Relaxed point defects in MoTeS (Pnnm)

Each is one defect in a periodic cell, named by the atoms that it adds and removes. Nearby atoms may have rearranged, and its site needn't be the most stable one. Unless it was free, the lattice is the bulk crystal's, which may come from another functional.

Mo in place of one Te atom (Mo25S24Te23, charge -2, atomic moments summing to 1.8 μB), loosely relaxed in r2SCAN+rVV10:
72
Lattice="0 -11.4648 0 0 -5.7324 10.0424 -13.5918 0 0" pbc="T T T"
Mo -10.236 -9.19 0.01
S -11.707 -7.327 0.007
Mo -10.19 -3.495 0.007
S -11.604 -1.57 0.009
Te -8.233 -1.582 0.011
S -8.747 -10.135 1.634
S -4.845 -7.005 1.64
Mo -10.242 -6.383 1.635
S -8.759 -4.518 1.621
Mo -10.161 -12.087 1.689
Mo -3.411 -10.82 1.666
Te -12.142 -10.202 1.708
Te -1.444 -7.002 1.667
Mo -3.405 -5.094 1.661
Te -12.157 -4.424 1.676
S -4.845 -1.272 1.661
Te -1.468 -1.282 1.669
Te -8.219 -7.325 3.178
Te -5.358 -9.882 3.336
S -1.973 -9.87 3.337
Mo -10.168 -9.232 3.343
Mo -3.415 -7.965 3.327
Te -5.365 -4.15 3.335
S -1.965 -4.14 3.341
Mo -10.159 -3.511 3.341
Mo -3.413 -2.241 3.336
S -11.58 -13.057 3.371
Te -8.217 -13.053 3.378
S -11.63 -7.341 3.354
Te -1.464 -12.75 5.013
S -4.85 -12.743 5.013
Mo -3.41 -10.834 5.008
Te -12.086 -10.203 5.042
S -8.734 -10.191 5.036
S -4.844 -7.001 5.009
Te -1.467 -7.013 5.005
Mo -10.156 -6.381 4.99
Mo -3.409 -5.09 5.01
Te -12.098 -4.468 5.008
S -8.735 -4.463 5.023
Mo -10.148 -12.117 5.071
Mo -10.174 -14.974 6.714
Mo -3.415 -13.693 6.694
S -11.623 -13.075 6.703
Te -5.353 -9.889 6.689
S -1.974 -9.876 6.682
Mo -10.16 -9.243 6.723
Mo -3.414 -7.967 6.683
S -11.584 -7.325 6.689
Te -8.223 -7.312 6.686
Te -5.374 -4.135 6.677
S -1.973 -4.133 6.687
Te -8.224 -13.08 6.904
Te -12.141 -15.938 8.362
S -8.748 -15.872 8.425
S -4.858 -12.742 8.382
Te -1.438 -12.737 8.361
Mo -10.247 -12.101 8.424
Mo -3.404 -10.842 8.364
S -8.752 -10.246 8.434
Te -12.162 -10.146 8.375
S -4.841 -7 8.362
Te -1.475 -7.01 8.359
Mo -10.163 -6.358 8.377
Mo -3.416 -5.081 8.356
Te -5.375 -15.575 10.024
S -1.965 -15.607 10.032
Mo -3.385 -13.692 10.023
Mo -8.174 -13.093 10.034
Te -5.365 -9.897 10.033
S -1.964 -9.875 10.032
Mo -3.414 -7.977 10.033

Mo in place of one Te atom (Mo25S24Te23, charge +1, atomic moments summing to 0.9 μB), loosely relaxed in r2SCAN+rVV10:
72
Lattice="0 -11.4648 0 0 -5.7324 10.0424 -13.5918 0 0" pbc="T T T"
Mo -10.226 -9.094 0
Mo -8.347 -7.352 0.007
S -11.808 -7.305 0.002
Mo -10.204 -3.465 -0.001
Te -8.224 -1.569 0.002
S -11.6 -1.531 0.003
S -8.743 -10.135 1.64
S -4.849 -7.02 1.649
Mo -10.259 -6.37 1.559
S -8.763 -4.487 1.599
Mo -10.149 -12.073 1.689
Mo -3.417 -10.843 1.67
Te -12.119 -10.188 1.703
Te -1.47 -7.024 1.682
Mo -3.415 -5.112 1.669
Te -12.163 -4.382 1.676
S -4.851 -1.288 1.672
Te -1.474 -1.296 1.673
Te -8.174 -7.328 3.107
Te -5.36 -9.9 3.343
S -1.981 -9.886 3.345
Mo -10.155 -9.23 3.337
Mo -3.424 -7.978 3.339
S -11.611 -7.333 3.323
Te -5.36 -4.167 3.343
S -1.979 -4.155 3.35
Mo -10.148 -3.503 3.336
Mo -3.418 -2.249 3.345
S -11.548 -13.033 3.394
Te -8.205 -13.043 3.385
Mo -10.124 -6.366 4.942
S -4.856 -12.755 5.022
Te -1.475 -12.765 5.019
Mo -3.419 -10.847 5.016
Te -12.077 -10.209 5.041
S -8.714 -10.172 5.034
S -4.857 -7.022 5.017
Te -1.477 -7.033 5.016
Mo -3.419 -5.115 5.018
Te -12.079 -4.473 4.994
S -8.71 -4.45 5
Mo -10.118 -12.099 5.107
Mo -10.151 -14.971 6.699
Mo -3.421 -13.71 6.697
S -11.596 -13.063 6.727
Te -5.359 -9.901 6.694
S -1.98 -9.886 6.689
Mo -10.151 -9.234 6.706
Mo -3.42 -7.982 6.689
S -11.556 -7.308 6.653
Te -8.206 -7.307 6.665
Te -5.359 -4.165 6.691
S -1.981 -4.153 6.692
Te -8.178 -13.072 6.956
Te -12.116 -15.919 8.333
S -8.744 -15.872 8.396
S -4.847 -12.751 8.389
Te -1.468 -12.757 8.356
Mo -3.413 -10.844 8.367
S -8.757 -10.208 8.438
Te -12.163 -10.113 8.365
S -4.85 -7.021 8.367
Te -1.474 -7.027 8.36
Mo -10.153 -6.343 8.361
Mo -3.418 -5.11 8.364
Mo -10.249 -12.091 8.497
Te -5.355 -15.605 10.039
S -1.968 -15.628 10.04
Mo -3.39 -13.714 10.039
Te -5.358 -9.901 10.039
S -1.977 -9.884 10.041
Mo -3.415 -7.979 10.039

Mo in place of one Te atom (Mo25S24Te23, charge -1, atomic moments summing to 2.6 μB), loosely relaxed in r2SCAN+rVV10:
72
Lattice="0 -11.4648 0 0 -5.7324 10.0424 -13.5918 0 0" pbc="T T T"
Mo -10.236 -9.21 0.005
Mo -10.178 -3.498 0.001
S -11.595 -1.581 0.004
Te -8.222 -1.591 0.003
S -8.729 -10.154 1.627
S -4.856 -6.989 1.65
Mo -10.231 -6.397 1.617
S -8.744 -4.525 1.614
Mo -10.148 -12.102 1.682
Mo -3.427 -10.813 1.669
Te -12.13 -10.221 1.704
Te -1.466 -6.995 1.68
Mo -3.419 -5.085 1.669
Te -12.136 -4.427 1.671
S -4.861 -1.258 1.672
Te -1.481 -1.268 1.672
Te -8.205 -7.338 3.157
Te -5.372 -9.867 3.342
S -1.989 -9.857 3.343
Mo -10.151 -9.251 3.336
Mo -3.427 -7.948 3.336
S -11.613 -7.358 3.343
Te -5.37 -4.14 3.342
S -1.986 -4.124 3.349
Mo -10.143 -3.525 3.335
Mo -3.427 -2.219 3.344
S -11.561 -13.068 3.373
Te -8.205 -13.065 3.37
S -4.863 -12.724 5.023
Te -1.481 -12.736 5.017
Mo -3.427 -10.816 5.015
Te -12.066 -10.222 5.034
S -8.71 -10.201 5.03
S -4.862 -6.991 5.015
Te -1.48 -7.004 5.018
Mo -10.138 -6.396 4.981
Mo -3.424 -5.084 5.019
Te -12.074 -4.483 5.002
S -8.714 -4.482 5.012
Mo -10.124 -12.127 5.069
Mo -10.156 -14.995 6.704
Mo -3.427 -13.681 6.698
S -11.603 -13.087 6.7
Te -5.37 -9.873 6.694
S -1.985 -9.856 6.687
Mo -10.144 -9.253 6.71
Mo -3.427 -7.953 6.69
S -11.571 -7.34 6.674
Te -8.21 -7.326 6.676
Te -5.371 -4.135 6.69
S -1.987 -4.123 6.695
Te -8.21 -13.09 6.904
Te -12.128 -15.949 8.347
S -8.736 -15.889 8.42
S -4.856 -12.721 8.389
Te -1.467 -12.728 8.357
Mo -10.232 -12.117 8.429
Mo -3.419 -10.816 8.365
Te -12.143 -10.151 8.368
S -8.741 -10.249 8.427
S -4.86 -6.99 8.368
Te -1.482 -6.999 8.363
Mo -10.152 -6.373 8.369
Mo -3.428 -5.079 8.365
Te -5.37 -15.563 10.04
S -1.977 -15.597 10.04
Mo -3.394 -13.679 10.04
S -11.711 -13.07 10.04
Mo -8.234 -13.128 10.028
Te -5.37 -9.877 10.039
S -1.984 -9.853 10.04
Mo -3.426 -7.95 10.04

Mo in place of one Te atom (Mo25S24Te23, charge -3, atomic moments summing to 0.9 μB), loosely relaxed in r2SCAN+rVV10:
72
Lattice="0 -11.4648 0 0 -5.7324 10.0424 -13.5918 0 0" pbc="T T T"
Mo -9.874 -8.916 0.002
Mo -3.389 -7.95 0.001
Mo -10.222 -3.505 0.001
Mo -3.422 -2.211 0.001
S -11.622 -1.602 -0.001
Te -8.254 -1.624 0.007
S -8.733 -10.275 1.635
S -4.845 -6.986 1.649
Mo -10.274 -6.3 1.648
S -8.768 -4.474 1.634
Mo -10.178 -12.221 1.721
Mo -3.416 -10.814 1.673
Te -12.136 -10.29 1.675
Te -1.448 -6.996 1.677
Mo -3.404 -5.083 1.663
Te -12.199 -4.388 1.7
S -4.856 -1.256 1.671
Te -1.449 -1.249 1.677
Te -8.21 -7.348 3.085
Te -5.369 -9.87 3.336
S -1.969 -9.854 3.337
Mo -10.148 -9.276 3.3
Mo -3.419 -7.953 3.329
S -11.618 -7.372 3.328
Te -5.358 -4.137 3.339
Mo -3.41 -2.213 3.339
S -11.617 -13.091 3.424
Te -8.206 -13.09 3.418
S -1.978 -4.123 3.351
Mo -10.166 -3.512 3.365
S -4.847 -12.722 5.019
Te -1.457 -12.726 5.012
Mo -3.413 -10.812 5.007
Te -12.081 -10.237 4.973
S -8.735 -10.215 5.019
S -4.847 -6.99 5.013
Te -1.466 -6.999 5.018
Mo -10.143 -6.419 4.966
Mo -3.415 -5.075 5.029
S -8.729 -4.489 5.026
Mo -10.141 -12.151 5.083
Te -12.077 -4.503 5.071
S -11.614 -7.364 6.622
Te -8.206 -7.366 6.639
Mo -10.14 -15.01 6.74
Mo -3.417 -13.682 6.695
S -11.616 -13.108 6.711
Te -5.357 -9.875 6.691
S -1.975 -9.853 6.686
Mo -10.163 -9.251 6.693
Mo -3.416 -7.949 6.694
Te -5.376 -4.125 6.693
S -1.973 -4.12 6.699
Te -8.207 -13.092 6.99
Te -12.217 -10.11 8.339
Mo -10.174 -6.486 8.333
Te -12.13 -15.992 8.374
S -8.729 -16.01 8.415
S -4.843 -12.724 8.387
Te -1.452 -12.732 8.361
Mo -10.286 -12.009 8.388
Mo -3.404 -10.818 8.365
S -8.758 -10.207 8.421
S -4.853 -6.989 8.369
Te -1.459 -6.979 8.363
Mo -3.424 -5.074 8.36
Te -5.383 -15.566 10.038
S -1.972 -15.599 10.037
S -11.675 -13.044 10.035
Mo -8.375 -12.993 10.022
Te -5.364 -9.876 10.037
S -1.972 -9.844 10.038

One Te vacancy (Mo48S48Te47, charge -2), loosely relaxed in r2SCAN+rVV10:
143
Lattice="0 -11.4648 -10.0424 0 11.4648 -10.0424 13.5918 0 -10.0424" pbc="T T T"
S 11.628 1.568 -26.776
S 8.758 -1.302 -25.106
Te 12.137 -1.307 -25.106
Mo 10.189 0.609 -25.101
Te 12.136 4.425 -25.103
S 11.63 -4.168 -23.436
Mo 10.197 -2.258 -23.434
Te 8.242 1.562 -23.428
S 11.631 1.568 -23.432
Mo 10.192 3.475 -23.429
Te 12.139 -7.039 -21.764
Mo 10.191 -5.124 -21.761
S 8.762 -1.299 -21.759
Te 12.14 -1.303 -21.762
Mo 3.424 -0.592 -21.75
Mo 10.191 0.613 -21.76
S 8.755 4.434 -21.753
Te 12.142 4.425 -21.762
Mo 10.196 6.34 -21.76
S 4.782 1.417 -21.678
Mo 10.196 -7.989 -20.086
Te 8.253 -4.171 -20.085
S 11.627 -4.168 -20.085
Mo 10.2 -2.257 -20.086
S 1.997 -1.56 -20.088
Te 5.366 -1.526 -20.085
Te 8.248 1.573 -20.085
S 11.632 1.565 -20.086
Mo 10.203 3.476 -20.086
S 11.634 7.299 -20.087
Mo 3.322 2.392 -20.003
S 8.757 -7.033 -18.41
Te 12.136 -7.039 -18.406
Mo 10.191 -5.123 -18.409
S 4.873 -4.437 -18.41
S 8.763 -1.299 -18.411
Te 12.142 -1.305 -18.412
Mo 3.424 -0.587 -18.416
Mo 10.193 0.612 -18.41
Te 1.439 1.297 -18.414
S 4.834 1.388 -18.439
S 8.756 4.434 -18.419
Te 12.141 4.427 -18.41
Mo 10.195 6.341 -18.413
Te 12.139 10.153 -18.412
Te 5.347 4.122 -16.892
Te 8.248 -9.908 -16.737
Mo 10.193 -7.989 -16.733
Te 5.362 -7.305 -16.7
Te 8.251 -4.17 -16.736
S 11.633 -4.168 -16.736
Mo 3.431 -3.482 -16.74
Mo 10.201 -2.258 -16.737
S 1.991 -1.574 -16.744
Te 5.361 -1.541 -16.739
Te 8.248 1.56 -16.74
S 11.635 1.569 -16.74
Mo 3.369 2.263 -16.741
Mo 10.193 3.475 -16.742
S 1.913 4.163 -16.72
Te 8.247 7.288 -16.743
S 11.632 7.299 -16.737
Mo 10.195 9.205 -16.739
S 8.754 -7.032 -15.06
Mo 10.191 -5.123 -15.063
Te 1.486 -4.44 -15.073
S 8.763 -1.3 -15.064
Te 12.143 -1.306 -15.064
Mo 3.417 -0.626 -15.058
Mo 10.196 0.611 -15.068
Te 1.468 1.284 -15.05
S 4.839 1.294 -15.083
S 8.754 4.431 -15.069
Te 12.137 4.428 -15.07
Mo 3.431 5.097 -15.098
Mo 10.189 6.341 -15.067
S 4.864 7.012 -15.09
Mo 3.425 -6.365 -15.038
S 4.852 -4.451 -15.044
Mo 3.383 -9.183 -13.409
S 1.903 -7.319 -13.435
Te 8.25 -4.174 -13.387
S 11.634 -4.167 -13.392
Mo 3.399 -3.505 -13.381
Mo 10.2 -2.259 -13.389
S 1.973 -1.59 -13.389
Te 5.352 -1.596 -13.38
Te 8.252 1.557 -13.392
S 11.633 1.569 -13.393
Mo 3.421 2.242 -13.393
Mo 10.196 3.476 -13.394
S 1.997 4.159 -13.401
Te 5.365 4.158 -13.432
Te 8.249 7.292 -13.391
Mo 3.44 7.987 -13.396
Te 5.371 9.932 -13.388
Te 5.343 -7.317 -13.236
Te 1.467 -10.149 -11.704
Mo 3.262 -6.441 -11.737
S 4.774 -4.577 -11.682
Te 1.413 -4.44 -11.733
S 8.76 -1.3 -11.718
Te 12.143 -1.307 -11.717
Mo 3.412 -0.634 -11.717
Mo 10.197 0.608 -11.719
Te 1.485 1.298 -11.713
S 4.857 1.274 -11.721
S 8.757 4.431 -11.719
Mo 3.442 5.114 -11.729
Te 1.506 7.038 -11.723
S 4.874 7.03 -11.722
S 1.823 -7.272 -10.051
Mo 3.378 -3.532 -10.051
Te 8.25 -4.18 -10.046
Mo 10.196 -2.259 -10.045
S 1.975 -1.596 -10.044
Te 5.336 -1.627 -10.049
Te 8.256 1.555 -10.044
S 11.632 1.567 -10.042
Mo 3.429 2.241 -10.045
S 2.004 4.159 -10.048
Te 5.371 4.16 -10.044
Mo 3.438 7.994 -10.044
Mo 3.304 -6.477 -8.383
S 4.785 -4.579 -8.425
Te 1.436 -4.459 -8.363
S 8.758 -1.301 -8.371
Mo 3.42 -0.634 -8.376
Mo 10.196 0.607 -8.368
Te 1.487 1.293 -8.373
S 4.861 1.275 -8.372
Mo 3.439 5.114 -8.366
Te 1.5 7.035 -8.375
Mo 3.415 -3.509 -6.714
S 1.985 -1.595 -6.703
Te 5.363 -1.595 -6.714
Mo 3.423 2.239 -6.699
S 1.995 4.155 -6.695
Te 1.5 -4.435 -5.025
Mo 3.428 -0.626 -5.034
Te 1.474 1.281 -5.029
S 4.847 1.298 -5.011
S 1.998 -1.569 -3.345

One Mo vacancy (Mo47S48Te48, charge -4), relaxed in r2SCAN+rVV10:
143
Lattice="0 -11.4648 -10.0424 0 11.4648 -10.0424 13.5918 0 -10.0424" pbc="T T T"
S 11.636 1.565 -26.78
S 8.761 -1.299 -25.11
Te 12.142 -1.302 -25.112
Mo 10.189 0.613 -25.108
Te 12.144 4.425 -25.108
S 11.633 -4.163 -23.436
Mo 10.196 -2.257 -23.434
Te 8.235 1.558 -23.432
S 11.625 1.565 -23.431
Mo 10.195 3.472 -23.435
Te 12.157 -7.041 -21.758
Mo 10.199 -5.126 -21.761
S 8.755 -1.301 -21.76
Te 12.136 -1.302 -21.762
Mo 3.401 -0.643 -21.818
Mo 10.184 0.61 -21.757
S 4.678 1.318 -21.765
S 8.759 4.43 -21.763
Te 12.136 4.427 -21.758
Mo 10.185 6.342 -21.755
Mo 10.207 -7.987 -20.086
Te 8.254 -4.176 -20.087
S 11.635 -4.164 -20.087
Mo 10.196 -2.257 -20.087
S 1.991 -1.539 -20.085
Te 5.328 -1.513 -20.084
Te 8.228 1.564 -20.086
S 11.625 1.567 -20.086
Mo 10.19 3.473 -20.086
Te 5.519 4.353 -20.085
S 11.631 7.304 -20.086
S 8.765 -7.033 -18.414
Te 12.157 -7.041 -18.415
Mo 10.199 -5.125 -18.412
S 4.832 -4.427 -18.402
S 8.755 -1.301 -18.412
Te 12.136 -1.302 -18.413
Mo 10.184 0.61 -18.415
S 4.677 1.316 -18.402
S 8.759 4.43 -18.409
Te 12.135 4.429 -18.413
Mo 10.184 6.342 -18.417
Te 12.162 10.168 -18.41
Mo 3.398 -0.646 -18.349
Te 1.376 1.23 -18.347
S 2 4.133 -16.795
Te 5.325 4.122 -16.794
Te 8.249 -9.902 -16.743
Mo 10.201 -7.992 -16.742
Te 5.337 -7.293 -16.722
Te 8.254 -4.174 -16.739
S 11.634 -4.163 -16.737
Mo 3.402 -3.498 -16.701
Mo 10.197 -2.256 -16.738
S 1.953 -1.598 -16.698
Te 5.339 -1.581 -16.703
Te 8.236 1.557 -16.739
S 11.625 1.566 -16.741
Mo 3.402 2.188 -16.683
Mo 10.195 3.472 -16.736
Te 8.248 7.295 -16.741
S 11.628 7.301 -16.745
Mo 10.198 9.211 -16.745
S 8.761 -7.033 -15.068
Mo 10.195 -5.122 -15.065
S 8.762 -1.299 -15.062
Te 12.143 -1.302 -15.059
Mo 10.19 0.613 -15.063
Te 1.425 1.283 -15.079
S 8.76 4.432 -15.062
Te 12.143 4.425 -15.065
Mo 3.403 5.106 -15.086
Mo 10.194 6.343 -15.065
S 4.838 7.012 -15.096
Mo 3.407 -6.36 -15.041
Te 1.461 -4.451 -15.038
S 4.84 -4.452 -15.031
Mo 3.39 -0.621 -15.031
S 4.833 1.283 -15.016
Mo 3.405 -9.274 -13.444
Te 8.249 -4.17 -13.389
S 11.629 -4.165 -13.384
Mo 3.395 -3.459 -13.378
Mo 10.2 -2.254 -13.384
S 1.944 -1.57 -13.372
Te 5.336 -1.552 -13.369
Te 8.249 1.563 -13.386
S 11.636 1.565 -13.392
Mo 3.392 2.25 -13.365
Mo 10.201 3.472 -13.388
S 1.961 4.162 -13.403
Te 5.335 4.173 -13.408
Te 8.252 7.29 -13.391
Mo 3.401 7.967 -13.426
Te 5.339 9.884 -13.424
S 2.004 -7.331 -13.334
Te 5.33 -7.343 -13.334
Te 1.38 -10.231 -11.778
Mo 3.435 -6.275 -11.691
Te 1.461 -4.414 -11.702
S 4.861 -4.385 -11.718
S 8.759 -1.297 -11.714
Te 12.164 -1.295 -11.72
Mo 3.388 -0.6 -11.706
Mo 10.199 0.608 -11.726
Te 1.444 1.311 -11.716
S 4.832 1.303 -11.705
S 8.764 4.431 -11.716
Mo 3.401 5.123 -11.723
Te 1.468 7.047 -11.721
S 4.832 7.038 -11.726
S 2.221 -7.393 -10.046
Te 8.232 -4.167 -10.045
Mo 3.409 -3.446 -10.042
Mo 10.199 -2.253 -10.044
S 1.949 -1.559 -10.042
Te 5.339 -1.535 -10.042
Te 8.257 1.562 -10.044
S 11.633 1.561 -10.043
Mo 3.386 2.259 -10.042
S 1.963 4.175 -10.042
Te 5.331 4.177 -10.044
Mo 3.404 7.998 -10.043
Mo 3.432 -6.277 -8.398
Te 1.459 -4.415 -8.383
S 4.858 -4.387 -8.366
S 8.759 -1.297 -8.373
Mo 3.388 -0.6 -8.378
Mo 10.199 0.608 -8.361
Te 1.444 1.312 -8.365
S 4.833 1.302 -8.38
Mo 3.402 5.123 -8.362
Te 1.468 7.047 -8.363
Mo 3.393 -3.459 -6.706
S 1.943 -1.569 -6.712
Te 5.336 -1.554 -6.715
Mo 3.394 2.25 -6.72
S 1.964 4.163 -6.681
Mo 3.391 -0.62 -5.053
S 4.835 1.283 -5.069
Te 1.458 -4.45 -5.045
Te 1.427 1.286 -5.003
S 1.954 -1.595 -3.384

One S vacancy (Mo48S47Te48, charge -2), loosely relaxed in r2SCAN+rVV10:
143
Lattice="0 -11.4648 -10.0424 0 11.4648 -10.0424 13.5918 0 -10.0424" pbc="T T T"
S 11.628 1.565 -26.78
S 8.758 -1.299 -25.105
Te 12.136 -1.306 -25.105
Mo 10.19 0.611 -25.104
Te 12.139 4.422 -25.112
S 11.629 -4.167 -23.432
Mo 10.196 -2.258 -23.431
Te 8.25 1.561 -23.433
S 11.632 1.567 -23.431
Mo 10.197 3.476 -23.435
Te 12.139 -7.047 -21.755
Mo 10.192 -5.125 -21.757
S 8.754 -1.3 -21.759
Te 12.139 -1.308 -21.759
Mo 3.398 -0.615 -21.769
Mo 10.192 0.608 -21.759
S 4.859 1.277 -21.761
S 8.759 4.433 -21.76
Te 12.139 4.426 -21.759
Mo 10.191 6.343 -21.759
Mo 10.189 -7.993 -20.086
Te 8.249 -4.172 -20.088
S 11.631 -4.168 -20.086
Mo 10.196 -2.261 -20.087
S 1.962 -1.561 -20.086
Te 5.326 -1.57 -20.09
Te 8.253 1.56 -20.088
S 11.632 1.569 -20.086
Mo 3.491 2.213 -20.07
Mo 10.196 3.477 -20.085
Te 5.354 4.141 -20.093
S 11.631 7.3 -20.086
Te 1.476 1.376 -18.453
S 8.755 -7.033 -18.412
Te 12.138 -7.048 -18.418
Mo 10.192 -5.126 -18.415
S 4.813 -4.438 -18.404
S 8.757 -1.3 -18.414
Te 12.14 -1.307 -18.416
Mo 3.398 -0.613 -18.402
Mo 10.192 0.61 -18.412
S 4.871 1.272 -18.406
S 8.759 4.433 -18.411
Te 12.139 4.428 -18.413
Mo 10.191 6.344 -18.412
Te 12.138 10.162 -18.415
Mo 3.409 2.237 -16.755
S 2.009 4.172 -16.823
Te 5.332 4.182 -16.773
Te 8.245 -9.905 -16.738
Mo 10.194 -7.993 -16.74
Te 5.327 -7.299 -16.718
Te 8.252 -4.174 -16.739
S 11.631 -4.167 -16.741
Mo 3.378 -3.48 -16.722
Mo 10.197 -2.258 -16.741
S 1.947 -1.562 -16.735
Te 5.32 -1.573 -16.734
Te 8.25 1.561 -16.739
S 11.634 1.567 -16.74
Mo 10.197 3.474 -16.737
Te 8.249 7.292 -16.735
S 11.63 7.3 -16.738
Mo 10.196 9.209 -16.737
S 8.757 -7.032 -15.065
Mo 3.394 -6.342 -15.054
Mo 10.195 -5.126 -15.066
S 8.76 -1.299 -15.067
Te 12.137 -1.306 -15.067
Mo 3.389 -0.615 -15.057
Mo 10.193 0.611 -15.068
Te 1.461 1.311 -15.085
S 4.833 1.291 -15.067
S 8.757 4.432 -15.064
Te 12.139 4.423 -15.063
Mo 3.389 5.117 -15.08
Mo 10.194 6.339 -15.064
S 4.817 7.02 -15.085
Te 1.448 -4.435 -15.032
S 4.821 -4.44 -15.049
Mo 3.407 -9.232 -13.38
Te 5.335 -7.287 -13.363
Te 8.25 -4.173 -13.397
S 11.63 -4.165 -13.391
Mo 3.392 -3.486 -13.363
Mo 10.197 -2.255 -13.392
S 1.954 -1.58 -13.378
Te 5.326 -1.567 -13.39
Te 8.246 1.561 -13.392
S 11.629 1.565 -13.391
Mo 3.389 2.244 -13.394
Mo 10.195 3.473 -13.39
S 1.954 4.153 -13.409
Te 5.328 4.166 -13.412
Te 8.25 7.291 -13.392
Mo 3.377 7.981 -13.41
Te 5.32 9.889 -13.398
S 2.024 -7.284 -13.307
Te 1.484 -10.087 -11.666
S 4.88 -4.439 -11.725
S 8.759 -1.3 -11.718
Te 12.139 -1.302 -11.717
Mo 3.397 -0.614 -11.715
Mo 10.189 0.611 -11.717
Te 1.455 1.298 -11.715
S 4.83 1.296 -11.719
S 8.755 4.432 -11.719
Mo 3.388 5.111 -11.725
Te 1.45 7.032 -11.725
S 4.812 7.026 -11.728
Mo 3.448 -6.278 -11.625
Te 1.449 -4.477 -11.649
Mo 3.43 -3.489 -10.053
Te 8.252 -4.172 -10.044
Mo 10.197 -2.256 -10.044
S 1.97 -1.59 -10.046
Te 5.342 -1.562 -10.045
Te 8.245 1.556 -10.046
S 11.628 1.565 -10.043
Mo 3.391 2.25 -10.044
S 1.953 4.157 -10.044
Te 5.323 4.171 -10.044
Mo 3.383 7.983 -10.044
Mo 3.43 -6.318 -8.475
Te 1.447 -4.489 -8.444
S 4.859 -4.457 -8.37
S 8.758 -1.3 -8.369
Mo 3.396 -0.616 -8.375
Mo 10.189 0.611 -8.37
Te 1.454 1.297 -8.369
S 4.83 1.294 -8.369
Mo 3.389 5.111 -8.365
Te 1.451 7.033 -8.362
Mo 3.388 -3.49 -6.724
S 1.95 -1.583 -6.715
Te 5.325 -1.574 -6.7
Mo 3.389 2.243 -6.693
S 1.956 4.155 -6.679
Te 1.445 -4.438 -5.058
Mo 3.387 -0.617 -5.036
Te 1.459 1.309 -5.006
S 4.834 1.287 -5.023
S 1.949 -1.563 -3.355
